Relaxed structures from a DFT study of interstitial H in amorphous In-Ga-Zn oxide (In:Ga:Zn = 5:1:3)

They can include metastable forms and reference structures, such as a clean host or a free molecule. Learned potentials proposed many of the starting structures, and made any amorphous part.

A periodic cell (Ga8HIn40O96Zn24, charge -1), relaxed in HSE06:
169
Lattice="12.9703 0 0 0 12.9703 0 0 0 12.9703" pbc="T T T"
Ga 4.885 8.303 0.041
In 3.691 5.022 0.186
O 7.736 1.004 0.272
O 3.407 2.866 0.343
O 10.825 3.507 0.297
O 3.535 9.482 0.323
O 12.759 12.148 0.473
O 5.405 12.12 0.728
In 6.2 2.888 0.818
In 9.214 2.285 0.947
O 9.046 11.237 0.867
Zn 0.921 0.597 1.03
O 0.969 7.805 1.004
O 9.733 8.116 1.237
O 5.591 4.951 1.256
In 10.904 12.206 1.262
In 7.341 12.282 1.448
O 0.772 2.565 1.571
In 7.256 6.273 1.58
O 5.867 7.868 1.56
O 12.282 5.674 1.75
O 9.226 5.503 1.832
In 12.742 9.452 1.803
Zn 12.142 3.687 1.857
O 10.481 1.062 1.983
Zn 3.001 9.334 2.194
O 2.477 0.372 2.33
O 7.803 3.012 2.347
O 3.034 4.929 2.26
O 1.452 10.447 2.317
O 5.118 1.923 2.371
In 2.877 2.622 2.39
In 9.165 9.753 2.417
In 4.344 12.448 2.445
In 1.225 6.354 2.624
O 11.091 10.633 2.674
In 10.616 6.863 2.778
O 7.238 10.497 2.82
O 2.911 7.548 3.102
In 4.691 5.927 3.235
Zn 5.797 9.19 3.163
O 7.855 0.227 3.255
O 12.36 7.961 3.322
O 4.26 10.475 3.29
O 11.104 3.383 3.545
In 8.969 4.341 3.626
O 6.961 5.653 3.628
O 12.541 12.907 3.605
O 9.036 8.102 3.697
In 1.336 11.869 3.735
Zn 11.354 1.478 3.754
In 6.728 1.869 3.817
O 0.858 4.855 4.06
O 5.237 12.873 4.296
O 5.291 7.706 4.401
O 2.836 2.67 4.479
O 10.247 5.768 4.63
Zn 12.004 4.734 4.694
In 7.609 11.752 4.668
In 11.361 11.615 4.804
O 0.086 10.376 4.913
O 9.427 10.659 4.867
O 8.305 2.99 4.998
Ga 2.254 4.316 5.122
O 3.753 5.435 5.136
Ga 12.756 8.577 5.061
Zn 6.92 6.9 5.171
In 3.184 7.786 5.161
O 2.629 12.394 5.249
Ga 9.363 8.858 5.307
In 3.936 1.197 5.519
In 4.5 11.141 5.465
O 10.906 0.73 5.625
O 1.077 7.419 5.582
O 6.471 10.377 5.646
O 5.805 2.222 5.697
O 11.036 8.342 5.98
O 3.22 9.667 6.011
Zn 9.389 1.876 6.241
Zn 7.014 3.752 6.31
O 8.037 8.09 6.372
O 8.231 12.932 6.375
O 12.203 5.338 6.556
O 6.506 5.566 6.677
In 10.511 6.459 6.848
H 11.208 9.961 6.803
O 1.719 4.33 6.928
O 11.211 10.925 6.931
O 5.075 12.621 7.023
In 1.436 12.498 7.072
O 3.278 7.161 7.192
Ga 7.047 9.543 7.209
In 6.663 0.943 7.311
O 2.87 1.166 7.309
Zn 11.791 1.05 7.422
In 4.491 5.565 7.356
Zn 9.463 11.858 7.427
O 7.946 2.544 7.565
In 1.249 6.431 7.563
O 10.719 2.76 7.745
In 12.522 3.822 7.929
O 4.451 3.655 8.043
O 9.221 5.369 7.998
In 3.206 9.183 8.011
Zn 2.587 2.925 8.091
O 5.495 9.395 8.075
O 8.53 10.293 8.072
O 1.129 8.432 8.245
O 0.45 2.008 8.293
O 2.805 11.418 8.431
In 7.365 6.12 8.586
Zn 12.283 11.512 8.572
O 10.717 12.819 8.639
In 4.069 0.122 8.837
O 10.996 7.547 8.84
In 9.085 3.392 9.092
O 5.374 6.636 9.133
O 12.802 5.449 9.172
O 5.936 1.146 9.303
In 9.652 9.066 9.306
O 2.495 5.539 9.442
O 7.891 7.871 9.528
O 7.172 4.283 9.736
Zn 5.442 8.602 9.798
O 11.568 10.076 9.799
O 3.172 1.837 9.94
In 5.235 3.149 9.873
In 12.934 8.481 9.872
Zn 11.045 6.013 10.002
O 3.52 9.12 10.062
O 0.598 12.179 10.106
Ga 10.381 0.485 10.34
In 0.807 1.359 10.29
O 8.893 1.551 10.28
Zn 3.989 6.223 10.425
In 2.461 10.918 10.468
O 10.195 4.403 10.633
Ga 1.142 5.271 10.642
O 11.78 1.458 10.88
O 0.498 3.481 10.959
O 4.024 12.223 11.017
In 7.178 0.829 11.162
O 0.601 7.039 11.196
O 4.87 4.637 11.337
O 1.046 9.746 11.349
O 7.163 11.763 11.305
O 9.261 9.193 11.437
Zn 11.564 3.231 11.454
Zn 7.636 8.07 11.456
Zn 6.801 4.905 11.578
In 12.392 11.174 11.619
O 10.434 12.122 11.61
O 5.972 9.085 11.707
O 5.602 2.029 11.848
Zn 8.84 11.069 11.863
In 3.679 1.202 11.95
O 10.93 6.673 12.021
Zn 5.441 11.105 11.962
O 1.648 1.076 12.21
O 3.802 6.983 12.274
O 7.756 6.418 12.434
Zn 2.074 8.318 12.368
O 1.635 5.112 12.562
Ga 10.47 8.383 12.584
O 7.939 3.705 12.688
In 9.563 5.141 12.658
Zn 1.375 3.146 12.75
O 11.752 9.604 12.93
Zn 12.899 6.426 12.964

A periodic cell (Ga8In40O96Zn24), relaxed in r2SCAN:
168
Lattice="12.9703 0 0 0 12.9703 0 0 0 12.9703" pbc="T T T"
Ga 4.867 8.27 0.016
O 11.64 9.6 0.019
In 3.65 5.003 0.202
O 7.765 0.958 0.251
O 3.373 2.844 0.334
O 10.865 3.473 0.261
O 3.53 9.48 0.269
O 12.742 12.048 0.515
O 5.387 12.087 0.694
In 6.18 2.908 0.807
O 8.98 11.173 0.798
In 9.211 2.284 0.927
O 0.95 7.819 0.961
Zn 0.868 0.535 1.073
O 9.599 8.027 1.207
In 10.823 12.18 1.192
O 5.588 4.99 1.299
In 7.321 12.263 1.441
In 7.308 6.326 1.547
O 5.879 7.908 1.538
O 0.733 2.515 1.564
O 12.286 5.674 1.741
Zn 12.151 3.696 1.822
O 9.268 5.475 1.808
In 12.74 9.517 1.806
O 10.518 1.061 1.92
Zn 3.043 9.351 2.158
O 2.467 0.362 2.33
O 5.105 1.861 2.345
O 7.772 2.995 2.325
O 3.003 4.91 2.262
In 9.158 9.72 2.337
O 1.492 10.449 2.314
In 2.821 2.613 2.379
In 4.371 12.504 2.441
In 1.203 6.396 2.64
O 11.003 10.711 2.741
In 10.626 6.864 2.777
O 7.274 10.49 2.888
O 2.965 7.549 3.041
O 7.903 0.21 3.236
In 4.712 5.933 3.194
Zn 5.794 9.209 3.179
O 12.352 7.989 3.279
O 4.267 10.505 3.295
O 11.074 3.398 3.488
O 12.644 0.03 3.635
In 8.946 4.35 3.595
O 7.052 5.725 3.607
Zn 11.357 1.499 3.675
In 6.733 1.842 3.808
O 9.182 8.247 3.789
In 1.392 11.864 3.754
O 0.856 4.842 4.059
O 5.257 12.886 4.325
O 5.32 7.717 4.403
O 2.81 2.662 4.462
Zn 11.997 4.696 4.647
O 10.25 5.763 4.626
In 7.668 11.748 4.682
O 0.066 10.374 4.845
In 11.464 11.75 4.872
O 8.255 3.03 4.977
Ga 12.722 8.599 5.039
Ga 2.262 4.301 5.11
O 3.761 5.438 5.121
Zn 7 6.957 5.14
In 3.211 7.781 5.123
O 2.602 12.485 5.32
O 1.079 7.41 5.417
Ga 9.485 8.954 5.433
O 9.586 10.824 5.43
O 10.762 0.798 5.483
In 3.953 1.258 5.519
In 4.52 11.163 5.5
O 5.793 2.284 5.67
O 6.504 10.382 5.672
O 11.115 8.302 6.04
O 3.19 9.681 5.962
Zn 9.313 1.905 6.178
O 8.126 0.056 6.342
Zn 6.981 3.806 6.293
O 8.102 8.087 6.38
O 12.222 5.273 6.528
O 6.524 5.634 6.635
In 10.489 6.397 6.781
O 1.729 4.283 6.934
O 12.584 12.143 6.918
O 5.036 12.641 7.053
In 1.525 12.863 7.123
O 3.158 7.11 7.194
Ga 7.027 9.475 7.22
In 6.595 1.035 7.321
In 4.504 5.601 7.318
In 1.067 6.419 7.34
Zn 11.555 0.916 7.374
O 2.968 1.414 7.363
Zn 9.217 11.834 7.372
O 7.937 2.599 7.543
O 10.746 2.72 7.736
In 12.643 3.647 7.842
In 3.087 9.172 7.949
O 4.697 3.675 8.018
O 9.24 5.337 7.999
O 5.428 9.32 8.012
O 1.026 8.405 8.129
O 8.499 10.239 8.105
O 0.375 1.652 8.15
Zn 2.792 3.194 8.329
O 2.664 11.543 8.392
In 7.362 6.086 8.569
Zn 12.177 11.41 8.635
O 10.506 12.603 8.592
O 11.048 7.459 8.846
In 4.067 0.15 8.881
In 9.117 3.365 9.081
O 12.906 5.331 9.091
O 5.334 6.614 9.134
O 5.933 1.157 9.333
In 9.654 8.967 9.277
O 7.861 7.848 9.484
O 2.679 5.004 9.558
O 7.228 4.291 9.768
In 12.922 8.387 9.836
Zn 5.338 8.572 9.758
O 11.528 10.001 9.769
In 5.326 3.169 9.93
Zn 11.107 5.887 9.912
O 3.121 1.824 9.983
O 3.427 9.148 9.988
O 0.51 12.118 10.067
O 8.859 1.514 10.248
Ga 10.3 0.389 10.286
In 0.8 1.29 10.26
Zn 4.029 6.077 10.443
In 2.381 10.929 10.442
O 10.236 4.358 10.625
Ga 1.179 5.139 10.607
O 11.726 1.383 10.722
O 0.473 3.364 10.91
O 3.992 12.19 10.994
O 0.729 6.954 11.108
In 7.162 0.774 11.174
O 0.984 9.694 11.332
O 7.113 11.695 11.256
Zn 11.548 3.114 11.433
O 4.97 4.61 11.443
Zn 7.59 8.064 11.403
O 9.249 9.136 11.408
Zn 6.879 4.934 11.594
O 5.916 9.043 11.639
In 12.347 11.112 11.633
O 10.398 12.078 11.619
Zn 8.788 11.002 11.799
O 5.589 1.988 11.873
Zn 5.391 11.052 11.947
In 3.652 1.159 11.988
O 11.015 6.655 12.001
O 1.6 0.982 12.224
O 3.766 6.952 12.236
Zn 2.064 8.29 12.334
O 7.814 6.438 12.411
O 1.577 5.025 12.557
In 9.627 5.129 12.638
Ga 10.428 8.317 12.582
Zn 1.329 3.062 12.734
O 7.968 3.697 12.687
Zn 12.941 6.394 12.921
